Relaxed structures from a DFT study of interstitial O at the Σ5 (210)[001] symmetric tilt grain boundary in L12 Al3Sc

They can include metastable forms and reference structures, such as a clean host or a free molecule. Learned potentials proposed many of the starting structures, and made any amorphous part.

A periodic cell (Al126OSc42), relaxed in r2SCAN with the first 24 atoms held:
169
Lattice="12.2598 0 0 0 9.1379 0 0 0 26.415" pbc="T T T"
Al 2.043 1.541 0.216
Al 6.13 1.541 0.216
Al 10.217 1.541 0.216
Sc 0 8.482 0.871
Sc 4.087 8.482 0.871
Sc 8.173 8.482 0.871
Al 2.043 4.019 1.262
Al 6.13 4.019 1.262
Al 10.217 4.019 1.262
Al 0 2.273 1.929
Al 4.087 2.273 1.929
Al 8.173 2.273 1.929
Al 0 6.841 24.487
Al 4.087 6.841 24.487
Al 8.173 6.841 24.487
Al 2.043 8.588 25.153
Al 6.13 8.588 25.153
Al 10.217 8.588 25.153
Sc 0 3.913 25.544
Sc 4.087 3.913 25.544
Sc 8.173 3.913 25.544
Al 2.043 6.11 26.199
Al 6.13 6.11 26.199
Al 10.217 6.11 26.199
Al 2.046 6.918 2.25
Al 6.131 6.919 2.252
Al 10.218 6.919 2.252
Al 2.043 0.456 2.854
Al 6.13 0.457 2.856
Al 10.216 0.457 2.855
Sc 0 5.022 2.971
Sc 4.087 5.023 2.972
Sc 8.173 5.023 2.972
Al 0.002 7.787 3.824
Al 4.085 7.787 3.824
Al 8.172 7.788 3.822
Al 2.041 3.193 3.877
Al 6.129 3.194 3.876
Al 10.214 3.194 3.876
Sc 4.087 1.379 4.734
Sc 8.172 1.378 4.738
Sc 12.256 1.378 4.734
Al 2.043 5.918 4.806
Al 6.129 5.918 4.809
Al 10.216 5.918 4.808
Al 2.042 8.678 5.643
Al 6.128 8.676 5.641
Al 10.216 8.677 5.642
Al 4.085 4.101 5.7
Al 8.171 4.104 5.702
Al 12.258 4.101 5.699
Al 2.042 2.272 6.587
Al 6.13 2.274 6.593
Al 10.213 2.273 6.594
Sc 4.088 6.841 6.598
Sc 8.172 6.846 6.594
Sc 12.257 6.842 6.598
Al 4.092 0.449 7.479
Al 8.173 0.447 7.492
Al 12.253 0.449 7.479
Al 2.043 5 7.542
Al 6.131 5.011 7.552
Al 10.213 5.011 7.552
Sc 4.091 3.166 8.447
Sc 12.253 3.166 8.448
Al 2.042 7.785 8.357
Al 6.132 7.76 8.388
Al 10.212 7.761 8.388
Sc 8.172 3.173 8.453
Al 2.042 1.362 9.304
Al 6.133 1.356 9.309
Al 10.212 1.356 9.309
Al 0.015 5.895 9.383
Al 4.069 5.894 9.382
Al 8.171 5.904 9.372
Sc 0.001 8.67 10.2
Sc 4.082 8.67 10.199
Sc 8.172 8.664 10.225
Al 2.042 4.072 10.295
Al 6.134 4.092 10.328
Al 10.207 4.092 10.328
Al 2.041 6.805 10.953
Al 6.116 6.77 10.959
Al 10.225 6.769 10.959
Al 4.088 2.266 11.267
Al 8.171 2.279 11.266
Al 12.254 2.265 11.266
Al 2.043 0.534 11.91
Al 6.126 0.545 11.924
Al 10.219 0.546 11.924
Sc 4.099 5.123 12.276
Sc 12.244 5.123 12.276
Sc 8.171 5.202 12.322
O 2.043 6.258 12.722
Al 2.039 2.987 13.023
Al 6.137 3.019 12.99
Al 10.202 3.019 12.99
Al 6.108 7.621 13.432
Al 10.242 7.621 13.431
Al 2.043 7.853 13.647
Sc 4.102 0.729 14.084
Sc 8.174 0.7 14.065
Sc 12.245 0.729 14.085
Al 6.116 5.148 14.449
Al 10.231 5.148 14.449
Al 2.043 5.212 14.398
Al 8.173 6.894 15.12
Al 4.098 6.938 15.199
Al 12.248 6.938 15.198
Al 2.045 2.228 15.492
Al 6.133 2.251 15.47
Al 10.215 2.253 15.47
Al 6.135 8.713 16.081
Al 10.216 8.713 16.08
Sc 8.174 4.148 16.173
Sc 0.021 4.154 16.157
Sc 4.067 4.154 16.157
Al 2.045 8.737 16.171
Al 8.173 1.378 17.042
Al 4.094 1.38 17.055
Al 12.254 1.381 17.055
Al 2.044 5.987 17.096
Al 6.126 5.969 17.085
Al 10.224 5.968 17.085
Al 6.126 3.247 18.02
Al 10.221 3.248 18.021
Al 2.043 3.254 18.025
Sc 4.093 7.785 17.995
Sc 8.174 7.778 17.955
Sc 12.253 7.785 17.995
Al 2.044 0.487 18.884
Al 6.135 0.483 18.865
Al 10.212 0.484 18.865
Al 4.081 5.05 18.916
Al 8.172 5.049 18.912
Al 0.004 5.05 18.916
Sc 4.088 2.31 19.822
Sc 8.173 2.31 19.815
Sc 12.258 2.31 19.822
Al 2.042 6.867 19.826
Al 6.132 6.873 19.818
Al 10.213 6.872 19.817
Al 4.089 8.702 20.725
Al 8.173 8.702 20.715
Al 12.257 8.702 20.726
Al 2.042 4.139 20.774
Al 6.129 4.135 20.768
Al 10.216 4.136 20.767
Al 2.043 1.376 21.614
Al 6.131 1.375 21.61
Al 10.213 1.375 21.61
Sc 4.089 5.97 21.678
Sc 8.172 5.968 21.67
Sc 12.255 5.97 21.678
Al 2.041 7.782 22.539
Al 6.131 7.782 22.537
Al 10.211 7.782 22.537
Al -0.001 3.238 22.592
Al 4.087 3.238 22.592
Al 8.173 3.237 22.589
Sc 8.173 0.468 23.45
Sc -0.001 0.468 23.451
Sc 4.088 0.467 23.452
Al 2.04 5.037 23.557
Al 6.128 5.037 23.556
Al 10.212 5.038 23.556
Al 2.043 2.366 24.166
Al 6.131 2.365 24.164
Al 10.215 2.366 24.164

A periodic cell (Al126OSc42), relaxed in r2SCAN with the first 24 atoms held:
169
Lattice="12.2598 0 0 0 9.1379 0 0 0 26.415" pbc="T T T"
Al 2.043 1.541 0.216
Al 6.13 1.541 0.216
Al 10.217 1.541 0.216
Sc 0 8.482 0.871
Sc 4.087 8.482 0.871
Sc 8.173 8.482 0.871
Al 2.043 4.019 1.262
Al 6.13 4.019 1.262
Al 10.217 4.019 1.262
Al 0 2.273 1.929
Al 4.087 2.273 1.929
Al 8.173 2.273 1.929
Al 0 6.841 24.487
Al 4.087 6.841 24.487
Al 8.173 6.841 24.487
Al 2.043 8.588 25.153
Al 6.13 8.588 25.153
Al 10.217 8.588 25.153
Sc 0 3.913 25.544
Sc 4.087 3.913 25.544
Sc 8.173 3.913 25.544
Al 2.043 6.11 26.199
Al 6.13 6.11 26.199
Al 10.217 6.11 26.199
Al 2.046 6.93 2.251
Al 6.131 6.931 2.252
Al 10.216 6.929 2.251
Al 2.047 0.468 2.857
Al 6.13 0.47 2.858
Al 10.214 0.468 2.857
Sc 0.001 5.035 2.967
Sc 4.089 5.035 2.968
Sc 8.171 5.035 2.968
Al 0 7.804 3.819
Al 4.087 7.804 3.824
Al 8.172 7.805 3.824
Al 2.045 3.211 3.878
Al 6.128 3.21 3.882
Al 10.212 3.211 3.877
Sc -0.001 1.399 4.727
Sc 4.088 1.399 4.743
Sc 8.169 1.399 4.743
Al 2.045 5.938 4.804
Al 6.13 5.939 4.81
Al 10.214 5.937 4.805
Al 2.046 8.701 5.634
Al 10.213 8.701 5.634
Al 4.087 4.125 5.704
Al 8.171 4.125 5.704
Al 12.258 4.125 5.696
Al 6.128 8.703 5.651
Al 2.046 2.303 6.594
Al 6.129 2.3 6.605
Al 10.213 2.303 6.593
Sc 0 6.872 6.596
Sc 4.092 6.87 6.596
Sc 8.166 6.871 6.595
Al 0 0.487 7.448
Al 4.09 0.478 7.5
Al 8.17 0.477 7.5
Al 2.047 5.04 7.546
Al 10.213 5.04 7.545
Al 6.13 5.043 7.566
Sc -0.001 3.203 8.434
Al 2.059 7.796 8.363
Al 6.13 7.809 8.399
Al 10.2 7.797 8.363
Sc 4.089 3.208 8.463
Sc 8.17 3.208 8.462
Al 2.047 1.414 9.316
Al 6.13 1.393 9.327
Al 10.212 1.414 9.317
Al -0.001 5.92 9.362
Al 4.083 5.948 9.38
Al 8.175 5.949 9.379
Sc -0.001 8.695 10.11
Sc 4.061 8.716 10.245
Sc 8.196 8.718 10.244
Al 2.05 4.142 10.335
Al 10.206 4.142 10.335
Al 6.129 4.125 10.351
Al 2.018 6.823 10.954
Al 6.128 6.815 10.951
Al 10.237 6.822 10.953
Al 12.258 2.453 11.249
Al 4.09 2.327 11.27
Al 8.166 2.327 11.269
Al 6.128 0.579 11.946
Al 1.968 0.558 11.96
Al 10.29 0.558 11.961
O 0 0.661 12.024
Sc 4.087 5.237 12.329
Sc 8.172 5.238 12.33
Sc 12.258 5.293 12.363
Al 6.126 3.05 12.989
Al 2.084 3.073 12.964
Al 10.169 3.072 12.962
Al 6.13 7.614 13.427
Al 2.104 7.563 13.458
Al 10.156 7.562 13.458
Sc 4.055 0.677 14.059
Sc 8.204 0.675 14.059
Sc -0.001 0.523 14.233
Al 2.055 5.112 14.491
Al 6.13 5.134 14.473
Al 10.207 5.109 14.492
Al 0 6.836 15.143
Al 4.095 6.859 15.148
Al 8.163 6.859 15.148
Al 2.026 2.215 15.449
Al 10.235 2.216 15.448
Al 6.13 2.204 15.453
Al 2.065 8.666 16.103
Al 6.131 8.678 16.067
Al 10.198 8.666 16.101
Sc 0.001 4.107 16.2
Sc 4.093 4.1 16.189
Sc 8.166 4.101 16.189
Al 4.085 1.335 17.033
Al 8.174 1.335 17.032
Al 0 1.346 17.072
Al 2.049 5.928 17.104
Al 6.131 5.929 17.103
Al 10.213 5.927 17.106
Al 2.045 3.204 18.028
Al 6.13 3.199 18.02
Al 10.214 3.203 18.027
Sc -0.001 7.747 17.951
Sc 4.091 7.745 17.966
Sc 8.169 7.744 17.965
Al 2.045 0.445 18.871
Al 10.214 0.444 18.872
Al 6.13 0.45 18.856
Al -0.001 5.022 18.927
Al 4.085 5.018 18.92
Al 8.173 5.018 18.92
Sc -0.001 2.28 19.823
Sc 4.089 2.28 19.819
Sc 8.17 2.28 19.819
Al 2.042 6.847 19.819
Al 6.129 6.849 19.818
Al 10.217 6.847 19.819
Al 0 8.675 20.715
Al 4.086 8.676 20.713
Al 8.174 8.676 20.713
Al 2.043 4.111 20.773
Al 6.13 4.11 20.772
Al 10.215 4.111 20.773
Al 2.043 1.353 21.608
Al 6.13 1.354 21.607
Al 10.215 1.353 21.608
Sc -0.001 5.95 21.678
Sc 4.086 5.949 21.674
Sc 8.171 5.95 21.674
Al 2.041 7.765 22.537
Al 6.128 7.765 22.537
Al 10.214 7.765 22.536
Al -0.001 3.221 22.592
Al 4.087 3.221 22.591
Al 8.171 3.221 22.591
Sc -0.001 0.455 23.444
Sc 4.086 0.454 23.443
Sc 8.172 0.454 23.442
Al 2.041 5.026 23.557
Al 6.127 5.025 23.556
Al 10.213 5.026 23.557
Al 2.044 2.353 24.164
Al 6.129 2.353 24.164
Al 10.214 2.353 24.164

A periodic cell (Al126OSc42), relaxed in r2SCAN with the first 24 atoms held:
169
Lattice="12.2598 0 0 0 9.1379 0 0 0 26.415" pbc="T T T"
Al 2.043 1.541 0.216
Al 6.13 1.541 0.216
Al 10.217 1.541 0.216
Sc 0 8.482 0.871
Sc 4.087 8.482 0.871
Sc 8.173 8.482 0.871
Al 2.043 4.019 1.262
Al 6.13 4.019 1.262
Al 10.217 4.019 1.262
Al 0 2.273 1.929
Al 4.087 2.273 1.929
Al 8.173 2.273 1.929
Al 0 6.841 24.487
Al 4.087 6.841 24.487
Al 8.173 6.841 24.487
Al 2.043 8.588 25.153
Al 6.13 8.588 25.153
Al 10.217 8.588 25.153
Sc 0 3.913 25.544
Sc 4.087 3.913 25.544
Sc 8.173 3.913 25.544
Al 2.043 6.11 26.199
Al 6.13 6.11 26.199
Al 10.217 6.11 26.199
Al 2.047 6.924 2.252
Al 6.133 6.925 2.252
Al 10.221 6.924 2.252
Al 2.046 0.462 2.857
Al 6.131 0.461 2.858
Al 10.219 0.462 2.857
Sc 0.003 5.027 2.969
Sc 4.088 5.027 2.968
Sc 8.176 5.028 2.967
Al 0.003 7.794 3.824
Al 4.09 7.794 3.823
Al 8.175 7.794 3.823
Al 2.045 3.199 3.878
Al 6.132 3.2 3.878
Al 10.217 3.2 3.877
Sc 0.003 1.386 4.739
Sc 4.09 1.386 4.738
Sc 8.176 1.385 4.74
Al 2.048 5.926 4.806
Al 6.133 5.925 4.805
Al 10.221 5.925 4.806
Al 2.048 8.687 5.643
Al 6.133 8.685 5.642
Al 10.222 8.685 5.641
Al 0.004 4.11 5.698
Al 4.09 4.11 5.699
Al 8.176 4.11 5.695
Al 2.049 2.283 6.592
Al 6.135 2.287 6.59
Al 10.222 2.284 6.592
Sc 0.006 6.853 6.596
Sc 4.092 6.853 6.596
Sc 8.177 6.853 6.596
Al 0.009 0.457 7.491
Al 4.096 0.457 7.49
Al 8.179 0.456 7.493
Al 2.05 5.02 7.546
Al 6.135 5.019 7.546
Al 10.223 5.023 7.548
Sc 0.006 3.184 8.444
Sc 8.184 3.186 8.441
Al 2.052 7.779 8.39
Al 6.136 7.777 8.392
Al 10.223 7.779 8.386
Sc 4.092 3.183 8.453
Al 2.049 1.367 9.305
Al 6.147 1.367 9.296
Al 10.226 1.367 9.303
Al 0.007 5.911 9.369
Al 4.085 5.912 9.367
Al 8.179 5.91 9.364
Sc 0.009 8.677 10.223
Sc 4.102 8.691 10.23
Sc 8.181 8.671 10.231
Al 2.041 4.103 10.331
Al 6.14 4.105 10.323
Al 10.226 4.108 10.33
Al 6.115 6.76 10.938
Al 10.224 6.781 10.944
Al 2.056 6.784 10.959
Al 8.202 2.314 11.248
Al -0.001 2.299 11.256
Al 4.083 2.305 11.254
Al 2.044 0.552 11.925
Al 6.173 0.625 11.898
Al 10.236 0.568 11.913
Sc 4.062 5.126 12.302
Sc 0.001 5.215 12.322
Sc 8.178 5.227 12.324
Al 2.014 3.032 12.979
Al 6.161 3.049 12.963
Al 10.226 3.039 12.986
Al 6.392 7.66 13.318
Al 1.941 7.61 13.424
Al 10.232 7.624 13.409
Sc 8.251 0.763 14.038
Sc 4.083 0.856 13.966
Sc 12.258 0.725 14.062
Al 6.135 5.128 14.448
Al 2.022 5.133 14.459
Al 10.223 5.148 14.463
O 5.107 8.136 14.55
Al 8.219 6.903 15.139
Al 3.978 6.837 15.178
Al 12.238 6.894 15.151
Al 2.039 2.257 15.466
Al 6.145 2.268 15.454
Al 10.228 2.265 15.474
Al 2.052 8.698 16.073
Al 6.094 8.731 16.057
Al 10.225 8.718 16.068
Sc 4.083 4.143 16.183
Sc 12.251 4.145 16.202
Sc 8.174 4.152 16.191
Al 4.095 1.347 17.021
Al 0.003 1.373 17.042
Al 8.17 1.373 17.025
Al 2.036 5.96 17.105
Al 6.109 5.978 17.094
Al 10.212 5.974 17.093
Sc 8.16 7.782 17.944
Al 2.038 3.24 18.029
Al 6.123 3.242 18.019
Al 10.212 3.242 18.032
Sc 4.062 7.765 18.021
Sc 12.254 7.776 17.964
Al 2.033 0.476 18.869
Al 6.125 0.469 18.869
Al 10.209 0.477 18.858
Al 4.084 5.037 18.927
Al 12.254 5.048 18.927
Al 8.161 5.056 18.916
Sc 4.083 2.297 19.811
Sc 8.167 2.307 19.811
Sc 12.256 2.304 19.817
Al 2.03 6.868 19.828
Al 6.128 6.869 19.82
Al 10.207 6.877 19.813
Al 4.079 8.696 20.728
Al 8.169 8.699 20.71
Al 12.253 8.698 20.716
Al 2.039 4.129 20.773
Al 6.124 4.131 20.771
Al 10.21 4.133 20.769
Al 2.039 1.37 21.609
Al 6.127 1.369 21.606
Al 10.21 1.371 21.605
Sc 4.082 5.966 21.677
Sc 8.168 5.968 21.674
Sc 12.252 5.967 21.675
Al 2.036 7.777 22.542
Al 6.126 7.78 22.535
Al 10.21 7.781 22.534
Al 4.085 3.232 22.589
Al 8.168 3.233 22.587
Al 12.257 3.235 22.59
Sc 4.085 0.464 23.45
Sc 8.172 0.464 23.448
Sc 12.255 0.466 23.447
Al 2.038 5.035 23.557
Al 6.125 5.035 23.556
Al 10.21 5.035 23.555
Al 2.041 2.362 24.164
Al 6.129 2.361 24.163
Al 10.213 2.362 24.163

A periodic cell (Al126OSc42), relaxed in r2SCAN with the first 24 atoms held:
169
Lattice="12.2598 0 0 0 9.1379 0 0 0 26.415" pbc="T T T"
Al 2.043 1.541 0.216
Al 6.13 1.541 0.216
Al 10.217 1.541 0.216
Sc 0 8.482 0.871
Sc 4.087 8.482 0.871
Sc 8.173 8.482 0.871
Al 2.043 4.019 1.262
Al 6.13 4.019 1.262
Al 10.217 4.019 1.262
Al 0 2.273 1.929
Al 4.087 2.273 1.929
Al 8.173 2.273 1.929
Al 0 6.841 24.487
Al 4.087 6.841 24.487
Al 8.173 6.841 24.487
Al 2.043 8.588 25.153
Al 6.13 8.588 25.153
Al 10.217 8.588 25.153
Sc 0 3.913 25.544
Sc 4.087 3.913 25.544
Sc 8.173 3.913 25.544
Al 2.043 6.11 26.199
Al 6.13 6.11 26.199
Al 10.217 6.11 26.199
Al 2.044 6.927 2.252
Al 6.131 6.927 2.251
Al 10.219 6.926 2.252
Al 2.045 0.462 2.857
Al 6.131 0.462 2.856
Al 10.217 0.462 2.857
Sc 0.001 5.03 2.967
Sc 4.088 5.03 2.965
Sc 8.172 5.03 2.964
Al -0.001 7.796 3.824
Al 4.086 7.796 3.823
Al 8.174 7.795 3.823
Al 2.043 3.199 3.875
Al 6.129 3.2 3.876
Al 10.213 3.199 3.874
Sc -0.001 1.386 4.738
Sc 4.088 1.386 4.738
Sc 8.17 1.385 4.738
Al 2.044 5.93 4.803
Al 6.13 5.928 4.805
Al 10.215 5.929 4.803
Al 2.045 8.685 5.642
Al 6.128 8.685 5.644
Al 10.213 8.685 5.642
Al 4.089 4.113 5.695
Al 8.168 4.112 5.695
Al 12.258 4.114 5.684
Al 2.051 2.28 6.588
Al 6.129 2.284 6.592
Al 10.206 2.28 6.588
Sc 0 6.854 6.603
Sc 4.091 6.853 6.597
Sc 8.168 6.853 6.596
Al 0 0.456 7.484
Al 4.091 0.455 7.494
Al 8.168 0.455 7.494
Al 2.054 5.024 7.536
Al 10.206 5.023 7.537
Al 6.13 5.027 7.552
Sc -0.001 3.19 8.389
Sc 4.106 3.18 8.439
Sc 8.153 3.18 8.439
Al 2.052 7.785 8.385
Al 6.129 7.784 8.402
Al 10.206 7.786 8.384
Al 2.051 1.377 9.301
Al 6.13 1.376 9.333
Al 10.209 1.377 9.302
Al 0 5.89 9.391
Al 4.093 5.915 9.376
Al 8.164 5.914 9.376
Sc 4.08 8.7 10.24
Sc 8.177 8.699 10.241
Sc 12.258 8.653 10.206
Al 2.067 4.124 10.266
Al 6.129 4.104 10.344
Al 10.19 4.123 10.267
Al 2.053 6.802 10.948
Al 10.201 6.8 10.947
Al 12.256 2.244 11.046
Al 6.127 6.776 10.967
Al 4.045 2.313 11.289
Al 8.213 2.315 11.289
Al 2.026 0.575 11.944
Al 6.129 0.572 11.938
Al 10.231 0.576 11.943
Sc 4.05 5.199 12.344
Sc 8.21 5.201 12.345
Sc -0.001 5.484 12.478
O -0.001 3.283 12.569
Al 6.127 3.038 12.986
Al 1.858 3.079 12.976
Al 10.398 3.079 12.974
Al 2.084 7.609 13.429
Al 6.129 7.62 13.425
Al 10.175 7.61 13.427
Sc 12.258 0.547 14.145
Sc 4.088 0.684 14.075
Sc 8.169 0.683 14.076
Al 2.073 5.133 14.523
Al 6.129 5.139 14.468
Al 10.188 5.133 14.524
Al 4.101 6.876 15.147
Al 8.156 6.876 15.148
Al 12.258 6.869 15.17
Al 10.231 2.253 15.449
Al 6.13 2.233 15.469
Al 2.027 2.252 15.451
Al 2.053 8.699 16.083
Al 6.131 8.698 16.07
Al 10.209 8.7 16.082
Sc -0.001 4.149 16.233
Sc 4.104 4.13 16.214
Sc 8.155 4.13 16.213
Al 4.08 1.364 17.033
Al 8.179 1.365 17.034
Al 0 1.368 17.051
Al 2.053 5.955 17.123
Al 6.13 5.962 17.1
Al 10.207 5.955 17.122
Al 2.044 3.224 18.031
Al 6.129 3.228 18.035
Al 10.214 3.224 18.032
Sc -0.001 7.77 17.959
Sc 4.088 7.773 17.963
Sc 8.17 7.774 17.962
Al 2.041 0.468 18.868
Al 6.13 0.47 18.86
Al 10.218 0.469 18.868
Al -0.001 5.045 18.941
Al 4.087 5.044 18.93
Al 8.17 5.044 18.931
Sc -0.001 2.299 19.824
Sc 4.085 2.298 19.816
Sc 8.173 2.298 19.816
Al 2.042 6.87 19.824
Al 6.129 6.869 19.82
Al 10.215 6.87 19.824
Al 0 8.693 20.718
Al 4.087 8.694 20.715
Al 8.172 8.694 20.715
Al 2.043 4.127 20.778
Al 6.129 4.127 20.777
Al 10.215 4.127 20.779
Al 2.043 1.368 21.61
Al 6.129 1.367 21.608
Al 10.216 1.368 21.61
Sc 4.086 5.965 21.678
Sc 8.172 5.965 21.678
Sc 12.259 5.964 21.683
Al 2.041 7.778 22.538
Al 6.128 7.777 22.537
Al 10.214 7.778 22.538
Al -0.001 3.232 22.595
Al 4.086 3.231 22.592
Al 8.172 3.232 22.591
Sc 0 0.464 23.448
Sc 4.087 0.462 23.447
Sc 8.172 0.463 23.446
Al 2.042 5.032 23.558
Al 6.127 5.033 23.557
Al 10.213 5.033 23.558
Al 2.043 2.36 24.165
Al 6.129 2.36 24.164
Al 10.215 2.361 24.164

A periodic cell (Al126OSc42), relaxed in r2SCAN with the first 24 atoms held:
169
Lattice="12.2598 0 0 0 9.1379 0 0 0 26.415" pbc="T T T"
Al 2.043 1.541 0.216
Al 6.13 1.541 0.216
Al 10.217 1.541 0.216
Sc 0 8.482 0.871
Sc 4.087 8.482 0.871
Sc 8.173 8.482 0.871
Al 2.043 4.019 1.262
Al 6.13 4.019 1.262
Al 10.217 4.019 1.262
Al 0 2.273 1.929
Al 4.087 2.273 1.929
Al 8.173 2.273 1.929
Al 0 6.841 24.487
Al 4.087 6.841 24.487
Al 8.173 6.841 24.487
Al 2.043 8.588 25.153
Al 6.13 8.588 25.153
Al 10.217 8.588 25.153
Sc 0 3.913 25.544
Sc 4.087 3.913 25.544
Sc 8.173 3.913 25.544
Al 2.043 6.11 26.199
Al 6.13 6.11 26.199
Al 10.217 6.11 26.199
Al 2.045 6.924 2.254
Al 6.132 6.924 2.254
Al 10.218 6.923 2.254
Al 2.046 0.463 2.857
Al 6.13 0.461 2.86
Al 10.214 0.463 2.857
Sc 0.001 5.026 2.975
Sc 4.088 5.028 2.969
Sc 8.173 5.027 2.969
Al -0.001 7.797 3.822
Al 4.087 7.795 3.826
Al 8.173 7.794 3.826
Al 2.047 3.201 3.88
Al 6.128 3.198 3.879
Al 10.209 3.201 3.88
Sc 4.089 1.384 4.743
Sc 8.168 1.384 4.743
Sc 12.259 1.393 4.732
Al 2.045 5.925 4.808
Al 6.13 5.926 4.811
Al 10.214 5.926 4.808
Al 2.043 8.69 5.641
Al 10.214 8.69 5.641
Al 4.088 4.111 5.7
Al 8.169 4.111 5.7
Al 12.258 4.115 5.707
Al 6.129 8.688 5.651
Al 2.048 2.29 6.592
Al 6.129 2.285 6.6
Al 10.209 2.29 6.592
Sc -0.001 6.864 6.591
Sc 4.087 6.853 6.603
Sc 8.171 6.853 6.604
Al 0 0.476 7.459
Al 4.09 0.458 7.502
Al 8.169 0.458 7.502
Al 2.056 5.017 7.547
Al 10.204 5.017 7.546
Al 6.13 5.028 7.569
Al 2.049 7.77 8.382
Al 6.129 7.774 8.401
Al 10.209 7.769 8.383
Sc -0.001 3.169 8.461
Sc 4.094 3.188 8.454
Sc 8.164 3.188 8.454
Al 2.064 1.39 9.306
Al 6.129 1.362 9.323
Al 10.194 1.389 9.306
Al -0.001 5.859 9.276
Al 4.076 5.908 9.376
Al 8.182 5.909 9.377
Sc -0.001 8.757 10.147
Sc 4.068 8.661 10.238
Sc 8.188 8.662 10.237
Al 2.056 4.099 10.327
Al 6.128 4.105 10.345
Al 10.199 4.099 10.327
O 0.001 6.734 10.984
Al 1.991 6.8 11
Al 6.128 6.774 10.953
Al 10.266 6.802 11.001
Al -0.001 2.29 11.283
Al 4.088 2.284 11.269
Al 8.169 2.284 11.27
Al 2.024 0.537 11.933
Al 10.236 0.536 11.933
Al 6.129 0.558 11.932
Sc 4.064 5.219 12.321
Sc 8.195 5.22 12.321
Sc -0.001 5.055 12.375
Al 2.073 3.002 13.01
Al 6.128 3.034 12.993
Al 10.179 3.002 13.01
Al 6.131 7.62 13.426
Al 2.141 7.65 13.496
Al 10.125 7.649 13.498
Sc 0.001 0.692 14.066
Sc 4.1 0.723 14.084
Sc 8.162 0.723 14.083
Al 2.044 5.136 14.464
Al 6.131 5.142 14.459
Al 10.217 5.138 14.464
Al 0 6.891 15.103
Al 4.106 6.883 15.154
Al 8.155 6.884 15.155
Al 2.046 2.235 15.478
Al 6.132 2.237 15.474
Al 10.216 2.234 15.478
Al 2.053 8.702 16.084
Al 6.133 8.699 16.076
Al 10.213 8.701 16.084
Sc 0.001 4.14 16.183
Sc 4.09 4.126 16.186
Sc 8.172 4.127 16.186
Al 0.001 1.361 17.041
Al 4.088 1.358 17.047
Al 8.174 1.359 17.048
Al 2.047 5.959 17.088
Al 6.132 5.95 17.1
Al 10.216 5.96 17.088
Al 2.043 3.23 18.026
Al 6.131 3.229 18.031
Al 10.218 3.23 18.026
Sc 0.001 7.766 17.954
Sc 4.09 7.766 17.966
Sc 8.171 7.766 17.966
Al 2.043 0.465 18.864
Al 6.131 0.466 18.866
Al 10.218 0.466 18.864
Al 0 5.041 18.917
Al 4.086 5.038 18.919
Al 8.174 5.039 18.919
Sc 0 2.296 19.817
Sc 4.085 2.295 19.817
Sc 8.175 2.296 19.817
Al 2.043 6.864 19.815
Al 6.13 6.864 19.819
Al 10.218 6.864 19.815
Al 0 8.689 20.711
Al 4.087 8.689 20.716
Al 8.174 8.689 20.716
Al 2.042 4.126 20.77
Al 6.13 4.125 20.77
Al 10.217 4.126 20.77
Al 2.043 1.364 21.607
Al 6.13 1.364 21.608
Al 10.217 1.364 21.607
Sc -0.001 5.962 21.673
Sc 4.087 5.961 21.674
Sc 8.173 5.961 21.674
Al 2.042 7.775 22.534
Al 6.128 7.775 22.536
Al 10.215 7.775 22.534
Al 0 3.23 22.589
Al 4.086 3.23 22.59
Al 8.174 3.23 22.589
Sc 0 0.461 23.444
Sc 4.086 0.462 23.447
Sc 8.174 0.462 23.447
Al 2.04 5.032 23.555
Al 6.127 5.033 23.556
Al 10.214 5.032 23.555
Al 2.042 2.359 24.164
Al 6.13 2.36 24.164
Al 10.217 2.359 24.163
